Relaxed structures: Im-3m Mo(110) on P42/nmc Zn3P2(100)

12 cells of Mo(110) on 1 of Zn3P2(100), with [1-12] along [010]; the film is strained by +3.7% and +3.6% in the plane and −2.9% along its normal. The learned potential PET-MAD placed the film on the substrate, for up to three pairs of terminations. DFT then relaxed up to 6 Å on each side of the interface, with the rest of the substrate held and the rest of the film rigid, and the same atoms of each slab alone.

The interface (Mo72P48Zn72), relaxed in r2SCAN+rVV10:
192
Lattice="7.9961 0 0 0 11.3062 0 0 0 48" pbc="T T F"
P 1.839 5.68 6.639
P 6.174 5.688 6.645
P 2.176 11.277 6.74
P 5.828 11.275 6.74
Zn 0.004 4.202 6.799
Zn 4.002 1.472 7.025
Zn 4.003 6.363 7.038
Zn 4 9.873 7.016
Zn 0.003 10.644 7.067
Zn 0.013 6.938 7.307
P 0.004 2.759 8.624
P 4.003 2.999 8.733
Zn 2.233 4.597 8.672
Zn 5.778 4.595 8.672
P 4.011 8.226 8.696
Zn 1.818 1.324 8.779
Zn 6.189 1.324 8.779
P 0.014 8.713 8.764
Zn 2.134 9.66 8.889
Zn 5.886 9.661 8.877
Zn 4.002 6.705 10.522
Zn 0.003 7.058 10.544
P 2.069 0.017 10.739
P 5.94 0.014 10.737
Zn 4.005 1.707 10.689
Zn 0.009 3.899 10.679
P 1.908 5.642 10.798
P 6.093 5.642 10.798
Zn 0.008 10.118 10.992
Zn 4.006 10.014 11.063
Zn 1.738 1.206 12.743
Zn 6.259 1.206 12.743
P 0 2.788 12.743
P 3.998 2.774 12.743
Zn 2.259 4.346 12.743
Zn 5.737 4.346 12.743
Zn 1.973 7.309 12.743
Zn 6.023 7.309 12.743
P 3.998 8.427 12.743
P 0 8.518 12.743
Zn 3.998 9.999 14.482
Zn 0 10.1 14.48
Zn 0 3.997 14.716
P 1.969 5.653 14.711
P 6.028 5.653 14.711
P 2.03 0 14.772
P 5.967 0 14.772
Zn 3.998 1.656 14.768
Zn 3.998 6.86 15.003
Zn 0 6.96 15.002
Zn 1.739 1.307 16.741
Zn 6.257 1.307 16.741
P 0 2.879 16.741
P 3.998 2.865 16.741
Zn 2.261 4.447 16.741
Zn 5.736 4.447 16.741
P 3.998 8.441 16.741
P 0 8.532 16.741
Zn 2.025 9.65 16.741
Zn 5.971 9.65 16.741
Zn 3.998 6.86 18.478
Zn 0 6.96 18.48
P 2.03 0 18.709
P 5.967 0 18.709
Zn 3.998 1.656 18.714
Zn 0 3.997 18.766
P 1.969 5.653 18.77
P 6.028 5.653 18.77
Zn 3.998 9.999 19
Zn 0 10.1 19.001
Zn 1.738 1.206 20.739
Zn 6.259 1.206 20.739
P 0 2.788 20.739
P 3.998 2.774 20.739
Zn 2.259 4.346 20.739
Zn 5.737 4.346 20.739
Zn 1.973 7.309 20.739
Zn 6.023 7.309 20.739
P 3.998 8.427 20.739
P 0 8.518 20.739
Zn 3.998 9.999 22.478
Zn 0 10.1 22.476
Zn 0 3.997 22.712
P 1.969 5.653 22.707
P 6.028 5.653 22.707
P 2.03 0 22.768
P 5.967 0 22.768
Zn 3.998 1.656 22.764
Zn 3.998 6.86 22.999
Zn 0 6.96 22.998
Zn 1.652 1.301 24.684
Zn 6.182 1.317 24.746
Zn 2.281 4.401 24.671
Zn 5.758 4.429 24.707
P 4.129 8.423 24.672
P 0.04 8.612 24.688
P 4.023 2.853 24.782
P 7.956 2.88 24.759
Zn 2.188 9.559 24.895
Zn 5.981 9.746 24.908
Zn 7.917 6.867 26.178
P 2.126 11.255 26.53
P 1.96 5.766 26.566
Zn 4.075 7.129 26.581
Zn 4.008 1.564 26.718
Zn 7.838 3.976 26.77
P 5.955 5.628 26.801
Zn 0.051 10.024 26.814
P 5.972 0.005 26.864
Zn 1.83 7.357 28.489
Zn 4.438 10.496 28.541
Zn 7.339 0.818 28.639
Zn 2.154 4.718 28.624
Zn 4.818 4.732 28.733
Zn 1.899 0.056 28.798
Zn 7.181 6.373 28.802
P 4.199 8.009 28.861
P 7.764 8.884 28.907
P 4.169 2.306 28.955
P 7.765 3.231 28.964
Mo 5.967 2.777 30.627
Mo 5.942 8.419 30.584
Mo 3.319 6.55 30.705
Mo 3.244 9.432 30.719
Mo 3.358 0.903 30.776
Mo 0.663 1.752 30.751
Mo 3.285 3.775 30.78
Mo 0.581 4.629 30.788
Mo 0.639 7.412 30.804
Mo 0.545 10.292 30.771
Mo 5.939 11.231 30.812
Mo 5.941 5.595 30.938
Mo 7.259 0.902 32.85
Mo 4.633 10.266 32.836
Mo 4.612 1.828 32.904
Mo 1.956 2.758 32.884
Mo 7.314 3.694 32.9
Mo 4.619 4.614 32.896
Mo 1.956 5.595 32.916
Mo 7.27 6.581 32.899
Mo 4.579 7.491 32.868
Mo 1.954 8.423 32.869
Mo 7.291 9.353 32.893
Mo 1.95 11.241 32.91
Mo 3.296 0.862 35.018
Mo 0.621 1.819 35.041
Mo 5.953 2.76 35.035
Mo 3.283 3.703 35.045
Mo 0.611 4.661 35.02
Mo 5.946 5.595 35.048
Mo 3.29 6.53 35.018
Mo 0.619 7.482 35.044
Mo 5.941 8.425 35.031
Mo 3.285 9.363 35.038
Mo 0.608 10.315 35.016
Mo 5.95 11.243 35.042
Mo 7.281 0.881 37.186
Mo 4.616 1.823 37.186
Mo 1.951 2.765 37.186
Mo 7.281 3.707 37.186
Mo 4.616 4.649 37.186
Mo 1.951 5.592 37.186
Mo 7.281 6.534 37.186
Mo 4.616 7.476 37.186
Mo 1.951 8.418 37.186
Mo 7.281 9.36 37.186
Mo 4.616 10.303 37.186
Mo 1.951 11.245 37.186
Mo 3.285 0.881 39.373
Mo 0.62 1.823 39.373
Mo 5.95 2.765 39.373
Mo 3.285 3.708 39.373
Mo 0.62 4.65 39.373
Mo 5.95 5.592 39.373
Mo 3.285 6.534 39.373
Mo 0.62 7.476 39.373
Mo 5.95 8.418 39.373
Mo 3.285 9.361 39.373
Mo 0.62 10.303 39.373
Mo 5.95 11.245 39.373
Mo 7.285 0.879 41.397
Mo 4.62 1.822 41.397
Mo 1.954 2.764 41.397
Mo 7.285 3.706 41.397
Mo 4.62 4.648 41.397
Mo 1.954 5.59 41.397
Mo 7.285 6.532 41.397
Mo 4.62 7.475 41.397
Mo 1.954 8.417 41.397
Mo 7.285 9.359 41.397
Mo 4.62 10.301 41.397
Mo 1.954 11.243 41.397

The strained slab of Im-3m Mo(110) alone (Mo72), relaxed in r2SCAN+rVV10:
72
Lattice="7.9961 0 0 0 11.3062 0 0 0 24" pbc="T T F"
Mo 3.282 0.884 6.72
Mo 0.617 1.826 6.72
Mo 5.947 2.768 6.72
Mo 3.282 3.71 6.72
Mo 0.617 4.652 6.72
Mo 5.947 5.595 6.72
Mo 3.282 6.537 6.72
Mo 0.617 7.479 6.72
Mo 5.947 8.421 6.72
Mo 3.282 9.363 6.72
Mo 0.617 10.306 6.72
Mo 5.947 11.248 6.72
Mo 7.28 0.883 8.729
Mo 4.615 1.826 8.729
Mo 1.95 2.768 8.729
Mo 7.28 3.71 8.729
Mo 4.615 4.652 8.729
Mo 1.95 5.594 8.729
Mo 7.28 6.537 8.729
Mo 4.615 7.479 8.729
Mo 1.95 8.421 8.729
Mo 7.28 9.363 8.729
Mo 4.615 10.305 8.729
Mo 1.95 11.247 8.729
Mo 3.282 0.884 10.917
Mo 0.616 1.826 10.917
Mo 5.947 2.768 10.917
Mo 3.282 3.71 10.917
Mo 0.616 4.652 10.917
Mo 5.947 5.595 10.917
Mo 3.282 6.537 10.917
Mo 0.616 7.479 10.917
Mo 5.947 8.421 10.917
Mo 3.282 9.363 10.917
Mo 0.616 10.306 10.917
Mo 5.947 11.248 10.917
Mo 7.279 0.884 13.065
Mo 4.614 1.826 13.065
Mo 1.948 2.768 13.065
Mo 7.279 3.71 13.065
Mo 4.614 4.653 13.065
Mo 1.948 5.595 13.065
Mo 7.279 6.537 13.065
Mo 4.614 7.479 13.065
Mo 1.948 8.421 13.065
Mo 7.279 9.364 13.065
Mo 4.614 10.306 13.065
Mo 1.948 11.248 13.065
Mo 3.283 0.884 15.252
Mo 0.618 1.826 15.252
Mo 5.948 2.768 15.252
Mo 3.283 3.711 15.252
Mo 0.618 4.653 15.252
Mo 5.948 5.595 15.252
Mo 3.283 6.537 15.252
Mo 0.618 7.479 15.252
Mo 5.948 8.422 15.252
Mo 3.283 9.364 15.252
Mo 0.618 10.306 15.252
Mo 5.948 11.248 15.252
Mo 7.283 0.882 17.276
Mo 4.617 1.825 17.276
Mo 1.952 2.767 17.276
Mo 7.283 3.709 17.276
Mo 4.617 4.651 17.276
Mo 1.952 5.593 17.276
Mo 7.283 6.535 17.276
Mo 4.617 7.478 17.276
Mo 1.952 8.42 17.276
Mo 7.283 9.362 17.276
Mo 4.617 10.304 17.276
Mo 1.952 11.246 17.276

The interface (Mo72P48Zn72), relaxed in r2SCAN+rVV10:
192
Lattice="7.9961 0 0 0 11.3062 0 0 0 48" pbc="T T F"
P 3.99 2.56 6.544
P 0.003 3.18 6.59
P 0 8.482 6.642
P 4 8.448 6.66
Zn 1.988 7.54 7.07
Zn 6.008 7.536 7.07
Zn 2.529 4.128 7.341
Zn 5.471 4.112 7.344
Zn 1.491 1.637 7.378
Zn 6.547 1.628 7.4
Zn 0.003 10.111 8.249
Zn 3.995 10.134 8.185
Zn 4.008 1.658 8.761
Zn 0.01 4.201 8.791
P 5.988 5.747 8.831
P 2.014 5.752 8.836
Zn 0.001 7.161 8.849
P 2.012 11.27 8.837
P 5.982 11.266 8.839
Zn 4.002 7.196 8.898
Zn 1.729 1.329 10.817
Zn 6.274 1.325 10.818
P 3.996 2.827 10.767
P 7.995 2.925 10.76
Zn 2.301 4.459 10.815
Zn 5.705 4.453 10.812
P 0.005 8.497 10.796
P 4.004 8.492 10.843
Zn 2.005 9.634 10.851
Zn 6.003 9.634 10.855
Zn 3.998 6.86 12.529
Zn 0 6.96 12.531
P 2.03 0 12.761
P 5.967 0 12.761
Zn 3.998 1.656 12.765
Zn 0 3.997 12.817
P 1.969 5.653 12.822
P 6.028 5.653 12.822
Zn 3.998 9.999 13.051
Zn 0 10.1 13.052
Zn 1.738 1.206 14.79
Zn 6.259 1.206 14.79
P 0 2.788 14.79
P 3.998 2.774 14.79
Zn 2.259 4.346 14.79
Zn 5.737 4.346 14.79
Zn 1.973 7.309 14.79
Zn 6.023 7.309 14.79
P 3.998 8.427 14.79
P 0 8.518 14.79
Zn 3.998 9.999 16.529
Zn 0 10.1 16.527
P 2.03 0 16.82
P 5.967 0 16.82
Zn 3.998 1.656 16.815
Zn 0 3.997 16.763
P 1.969 5.653 16.759
P 6.028 5.653 16.759
Zn 0 6.96 17.049
Zn 3.998 6.86 17.05
Zn 1.739 1.307 18.788
Zn 6.257 1.307 18.788
P 0 2.879 18.788
P 3.998 2.865 18.788
Zn 2.261 4.447 18.788
Zn 5.736 4.447 18.788
P 3.998 8.441 18.788
P 0 8.532 18.788
Zn 2.025 9.65 18.788
Zn 5.971 9.65 18.788
Zn 3.998 6.86 20.526
Zn 0 6.96 20.527
P 2.03 0 20.757
P 5.967 0 20.757
Zn 3.998 1.656 20.761
Zn 0 3.997 20.813
P 1.969 5.653 20.818
P 6.028 5.653 20.818
Zn 3.998 9.999 21.047
Zn 0 10.1 21.049
Zn 1.738 1.206 22.786
Zn 6.259 1.206 22.786
P 0 2.788 22.786
P 3.998 2.774 22.786
Zn 2.259 4.346 22.786
Zn 5.737 4.346 22.786
Zn 1.973 7.309 22.786
Zn 6.023 7.309 22.786
P 3.998 8.427 22.786
P 0 8.518 22.786
Zn 4.002 10.019 24.507
Zn 7.991 10.133 24.493
Zn 7.961 4 24.747
P 2.026 5.655 24.725
P 6.026 5.594 24.796
P 2.038 11.296 24.796
P 5.93 0.046 24.86
Zn 3.761 1.795 24.881
Zn 0.014 6.876 24.893
Zn 4.04 6.879 25.038
Zn 6.248 9.582 26.49
P 0.279 8.439 26.593
P 7.942 2.809 26.713
P 4.169 8.525 26.721
Zn 1.534 1.107 26.811
Zn 5.95 1.443 26.81
Zn 2.085 4.504 26.792
P 3.869 2.931 26.915
Zn 2.208 9.731 26.883
Zn 5.631 4.562 26.966
Zn 0.177 6.911 28.496
Zn 3.853 7.293 28.653
Zn 7.795 9.407 28.748
Zn 2.732 2.239 28.863
Zn 7.884 3.286 28.938
P 5.96 5.857 28.937
Zn 5.233 9.587 28.874
P 2.222 11.037 28.934
P 2.126 5.433 28.996
P 5.71 0.889 29.103
Mo 3.997 0.114 30.694
Mo 4.088 5.766 30.736
Mo 6.671 7.665 30.743
Mo 1.353 1.161 30.842
Mo 1.409 9.624 30.845
Mo 4.187 2.968 30.915
Mo 1.525 3.921 30.866
Mo 6.753 4.764 30.927
Mo 1.356 6.878 30.88
Mo 6.713 10.517 30.866
Mo 6.732 2.015 30.95
Mo 4.005 8.636 30.967
Mo 2.78 2.012 32.926
Mo 5.417 6.741 32.938
Mo 5.382 9.609 32.944
Mo 0.071 0.147 32.981
Mo 5.407 1.082 33.031
Mo 0.124 2.99 33.035
Mo 5.393 3.943 32.98
Mo 2.739 4.881 32.971
Mo 0.081 5.827 32.954
Mo 2.727 7.668 32.977
Mo 0.029 8.636 32.967
Mo 2.691 10.523 32.985
Mo 4.06 0.151 35.123
Mo 1.403 1.096 35.141
Mo 6.732 2.056 35.12
Mo 4.069 2.988 35.14
Mo 1.423 3.919 35.116
Mo 6.738 4.874 35.134
Mo 4.075 5.818 35.128
Mo 1.4 6.761 35.122
Mo 6.72 7.707 35.102
Mo 4.066 8.63 35.132
Mo 1.403 9.571 35.113
Mo 6.735 10.516 35.131
Mo 0.071 0.16 37.277
Mo 5.402 1.102 37.277
Mo 2.736 2.044 37.277
Mo 0.071 2.986 37.277
Mo 5.402 3.928 37.277
Mo 2.736 4.871 37.277
Mo 0.071 5.813 37.277
Mo 5.402 6.755 37.277
Mo 2.736 7.697 37.277
Mo 0.071 8.639 37.277
Mo 5.402 9.582 37.277
Mo 2.736 10.524 37.277
Mo 4.071 0.16 39.465
Mo 1.405 1.102 39.465
Mo 6.736 2.044 39.465
Mo 4.071 2.986 39.465
Mo 1.405 3.929 39.465
Mo 6.736 4.871 39.465
Mo 4.071 5.813 39.465
Mo 1.405 6.755 39.465
Mo 6.736 7.697 39.465
Mo 4.071 8.64 39.465
Mo 1.405 9.582 39.465
Mo 6.736 10.524 39.465
Mo 0.075 0.158 41.489
Mo 5.405 1.1 41.489
Mo 2.74 2.043 41.489
Mo 0.075 2.985 41.489
Mo 5.405 3.927 41.489
Mo 2.74 4.869 41.489
Mo 0.075 5.811 41.489
Mo 5.405 6.754 41.489
Mo 2.74 7.696 41.489
Mo 0.075 8.638 41.489
Mo 5.405 9.58 41.489
Mo 2.74 10.522 41.489

The interface (Mo72P48Zn72), relaxed in r2SCAN+rVV10:
192
Lattice="7.9961 0 0 0 11.3062 0 0 0 50.4" pbc="T T F"
P 1.868 5.682 7.561
P 6.143 5.693 7.564
Zn 0.001 4.267 7.691
Zn 4.002 6.515 7.872
Zn 0.012 6.919 8.239
P 0 2.755 9.442
P 4.002 2.763 9.437
P 4.002 8.327 9.452
Zn 2.422 4.658 9.566
Zn 5.589 4.655 9.562
P 0.006 8.652 9.714
Zn 1.945 1.69 9.925
Zn 6.054 1.685 9.919
Zn 2.117 9.416 10.037
Zn 5.89 9.411 10.032
Zn 4.002 6.843 11.287
Zn 0.002 6.969 11.379
Zn 0.009 3.934 11.535
P 2.046 0.014 11.563
P 5.97 0.012 11.559
Zn 4.006 1.81 11.598
P 1.957 5.619 11.695
P 6.043 5.62 11.693
Zn 0.01 10.103 11.903
Zn 4.009 10.144 12.089
Zn 1.738 1.206 13.636
Zn 6.259 1.206 13.636
P 0 2.788 13.636
P 3.998 2.774 13.636
Zn 2.259 4.346 13.636
Zn 5.737 4.346 13.636
Zn 1.973 7.309 13.636
Zn 6.023 7.309 13.636
P 3.998 8.427 13.636
P 0 8.518 13.636
Zn 3.998 9.999 15.375
Zn 0 10.1 15.373
Zn 0 3.997 15.609
P 1.969 5.653 15.604
P 6.028 5.653 15.604
P 2.03 0 15.665
P 5.967 0 15.665
Zn 3.998 1.656 15.661
Zn 3.998 6.86 15.896
Zn 0 6.96 15.895
Zn 1.739 1.307 17.634
Zn 6.257 1.307 17.634
P 0 2.879 17.634
P 3.998 2.865 17.634
Zn 2.261 4.447 17.634
Zn 5.736 4.447 17.634
P 3.998 8.441 17.634
P 0 8.532 17.634
Zn 2.025 9.65 17.634
Zn 5.971 9.65 17.634
Zn 3.998 6.86 19.371
Zn 0 6.96 19.373
P 2.03 0 19.602
P 5.967 0 19.602
Zn 3.998 1.656 19.607
Zn 0 3.997 19.659
P 1.969 5.653 19.663
P 6.028 5.653 19.663
Zn 3.998 9.999 19.893
Zn 0 10.1 19.894
Zn 1.738 1.206 21.632
Zn 6.259 1.206 21.632
P 0 2.788 21.632
P 3.998 2.774 21.632
Zn 2.259 4.346 21.632
Zn 5.737 4.346 21.632
Zn 1.973 7.309 21.632
Zn 6.023 7.309 21.632
P 3.998 8.427 21.632
P 0 8.518 21.632
Zn 3.998 9.999 23.371
Zn 0 10.1 23.369
Zn 0 3.997 23.605
P 1.969 5.653 23.6
P 6.028 5.653 23.6
P 2.03 0 23.662
P 5.967 0 23.662
Zn 3.998 1.656 23.657
Zn 3.998 6.86 23.892
Zn 0 6.96 23.891
Zn 1.739 1.307 25.63
Zn 6.257 1.307 25.63
P 0 2.879 25.63
P 3.998 2.865 25.63
Zn 2.261 4.447 25.63
Zn 5.736 4.447 25.63
P 3.998 8.441 25.63
P 0 8.532 25.63
Zn 2.025 9.65 25.63
Zn 5.971 9.65 25.63
Zn 7.947 6.876 27.217
Zn 3.869 6.877 27.508
P 2.056 11.185 27.469
P 6.121 11.182 27.557
Zn 4.054 1.851 27.74
Zn 7.815 3.994 27.705
P 1.834 5.628 27.706
P 5.977 5.792 27.702
Zn 4.068 9.948 27.829
Zn 0.158 9.815 27.866
Zn 6.614 2.027 28.558
Zn 1.915 1.302 29.239
P 4.087 8.492 29.902
P 7.746 8.48 29.895
Zn 6.27 10.319 29.93
Zn 6.684 4.214 30.026
Zn 6.083 6.751 29.961
Zn 1.569 5.322 30.073
Zn 4.134 2.251 30.161
Zn 1.927 7.793 30.166
Zn 3.837 10.836 30.325
P 4.081 4.736 30.547
P 1.237 2.985 30.642
P 6.553 1.355 30.753
P 1.487 11.097 31.047
Mo 0.206 7.211 32.204
Mo 5.405 8.23 32.227
Mo 7.871 9.83 32.184
Mo 0.178 4.521 32.322
Mo 5.521 5.472 32.325
Mo 2.862 6.331 32.308
Mo 2.881 9.284 32.333
Mo 3.067 0.898 32.449
Mo 0.286 1.639 32.405
Mo 5.552 2.724 32.434
Mo 2.883 3.575 32.366
Mo 5.555 11.159 32.382
Mo 1.563 5.458 34.435
Mo 6.89 6.418 34.438
Mo 4.207 7.356 34.421
Mo 1.482 8.274 34.359
Mo 6.826 9.185 34.446
Mo 1.535 11.101 34.446
Mo 6.872 0.702 34.514
Mo 4.246 1.73 34.533
Mo 1.561 2.642 34.539
Mo 6.91 3.574 34.476
Mo 4.235 4.567 34.533
Mo 4.165 10.125 34.463
Mo 2.873 0.726 36.618
Mo 0.212 1.688 36.615
Mo 5.557 2.643 36.643
Mo 2.87 3.589 36.628
Mo 0.211 4.538 36.624
Mo 5.537 5.475 36.609
Mo 2.856 6.433 36.602
Mo 0.201 7.335 36.585
Mo 5.53 8.281 36.609
Mo 2.864 9.22 36.589
Mo 0.221 10.146 36.599
Mo 5.54 11.106 36.62
Mo 6.87 0.752 38.768
Mo 4.205 1.694 38.768
Mo 1.539 2.636 38.768
Mo 6.87 3.579 38.768
Mo 4.205 4.521 38.768
Mo 1.539 5.463 38.768
Mo 6.87 6.405 38.768
Mo 4.205 7.347 38.768
Mo 1.539 8.289 38.768
Mo 6.87 9.232 38.768
Mo 4.205 10.174 38.768
Mo 1.539 11.116 38.768
Mo 2.874 0.752 40.955
Mo 0.209 1.694 40.955
Mo 5.539 2.637 40.955
Mo 2.874 3.579 40.955
Mo 0.209 4.521 40.955
Mo 5.539 5.463 40.955
Mo 2.874 6.405 40.955
Mo 0.209 7.348 40.955
Mo 5.539 8.29 40.955
Mo 2.874 9.232 40.955
Mo 0.209 10.174 40.955
Mo 5.539 11.116 40.955
Mo 6.874 0.75 42.979
Mo 4.209 1.693 42.979
Mo 1.543 2.635 42.979
Mo 6.874 3.577 42.979
Mo 4.209 4.519 42.979
Mo 1.543 5.461 42.979
Mo 6.874 6.404 42.979
Mo 4.209 7.346 42.979
Mo 1.543 8.288 42.979
Mo 6.874 9.23 42.979
Mo 4.209 10.172 42.979
Mo 1.543 11.115 42.979
